Relaxed surfaces of BaS3 (P-421m)

Miller indices refer to the conventional cell with roughly a = 7.0 Å, c = 4.2 Å. A slab's termination, or an adsorbate's site, needn't be the most stable one. Unless it was free, the lattice is the bulk crystal's, which may come from another functional.

A (001) slab with H added as an adsorbate (6 Ba, 1 H and 18 S atoms, net moment 1 μB), relaxed in r2SCAN+rVV10 with the first 13 atoms held:
25
Lattice="6.8739 0 0 0 6.8739 0 0 0 28.0916" pbc="T T F"
S 2.226 1.211 6.77
S 4.648 5.663 6.77
S 3.437 0 7.95
Ba 0 0 8.581
Ba 3.437 3.437 8.581
S 0 3.437 9.441
S 5.632 2.195 10.542
S 1.242 4.679 10.542
S 2.199 1.238 10.855
S 4.675 5.636 10.855
S 3.437 0 11.975
Ba 0 0 12.796
Ba 3.437 3.437 12.796
S 0 3.437 13.637
S 1.246 4.682 14.731
S 5.647 2.21 14.789
S 2.175 1.236 15.002
S 4.672 5.613 15.005
S 3.397 6.836 16.088
Ba 6.839 0.017 17.017
Ba 3.453 3.4 17.017
S 0.158 3.595 17.756
S 4.597 1.159 18.848
S 1.334 4.77 18.894
H 5.122 1.683 19.969

A (001) slab (6 Ba and 18 S atoms), relaxed in r2SCAN+rVV10 with the first 13 atoms held:
24
Lattice="6.8739 0 0 0 6.8739 0 0 0 28.0916" pbc="T T F"
S 2.226 1.211 6.77
S 4.648 5.663 6.77
S 3.437 0 7.95
Ba 0 0 8.581
Ba 3.437 3.437 8.581
S 0 3.437 9.441
S 5.632 2.195 10.542
S 1.242 4.679 10.542
S 2.199 1.238 10.855
S 4.675 5.636 10.855
S 3.437 0 11.975
Ba 0 0 12.796
Ba 3.437 3.437 12.796
S 0 3.437 13.617
S 5.634 2.197 14.733
S 1.236 4.673 14.743
S 2.198 1.244 15.052
S 4.68 5.635 15.052
S 3.439 0.002 16.155
Ba 6.871 0.004 17.009
Ba 3.44 3.434 17.009
S 6.866 3.43 17.642
S 5.657 2.22 18.825
S 1.207 4.644 18.816

A (001) slab with H added as an adsorbate (6 Ba, 1 H and 18 S atoms, net moment 1 μB), relaxed in HSE06+D4 with the first 13 atoms held:
25
Lattice="6.8739 0 0 0 6.8739 0 0 0 28.0916" pbc="T T F"
S 2.226 1.211 6.77
S 4.648 5.663 6.77
S 3.437 0 7.95
Ba 0 0 8.581
Ba 3.437 3.437 8.581
S 0 3.437 9.441
S 5.632 2.195 10.542
S 1.242 4.679 10.542
S 2.199 1.238 10.855
S 4.675 5.636 10.855
S 3.437 0 11.975
Ba 0 0 12.796
Ba 3.437 3.437 12.796
S 6.867 3.431 13.6
S 1.232 4.669 14.687
S 5.656 2.219 14.757
S 2.186 1.23 14.986
S 4.667 5.623 14.989
S 3.398 6.837 16.068
Ba 6.842 0.029 16.966
Ba 3.467 3.402 16.967
S 0.22 3.655 17.752
S 4.665 1.225 18.784
S 1.407 4.843 18.835
H 5.247 1.802 19.85

A (001) slab (6 Ba and 18 S atoms), relaxed in HSE06+D4 with the first 13 atoms held:
24
Lattice="6.8739 0 0 0 6.8739 0 0 0 28.0916" pbc="T T F"
S 2.226 1.211 6.77
S 4.648 5.663 6.77
S 3.437 0 7.95
Ba 0 0 8.581
Ba 3.437 3.437 8.581
S 0 3.437 9.441
S 5.632 2.195 10.542
S 1.242 4.679 10.542
S 2.199 1.238 10.855
S 4.675 5.636 10.855
S 3.437 0 11.975
Ba 0 0 12.796
Ba 3.437 3.437 12.796
S 0 3.437 13.575
S 5.644 2.207 14.689
S 1.23 4.667 14.689
S 2.204 1.233 15.024
S 4.67 5.641 15.024
S 3.437 0 16.12
Ba 0 0 16.945
Ba 3.437 3.437 16.945
S 0 3.437 17.527
S 5.674 2.237 18.707
S 1.2 4.637 18.707
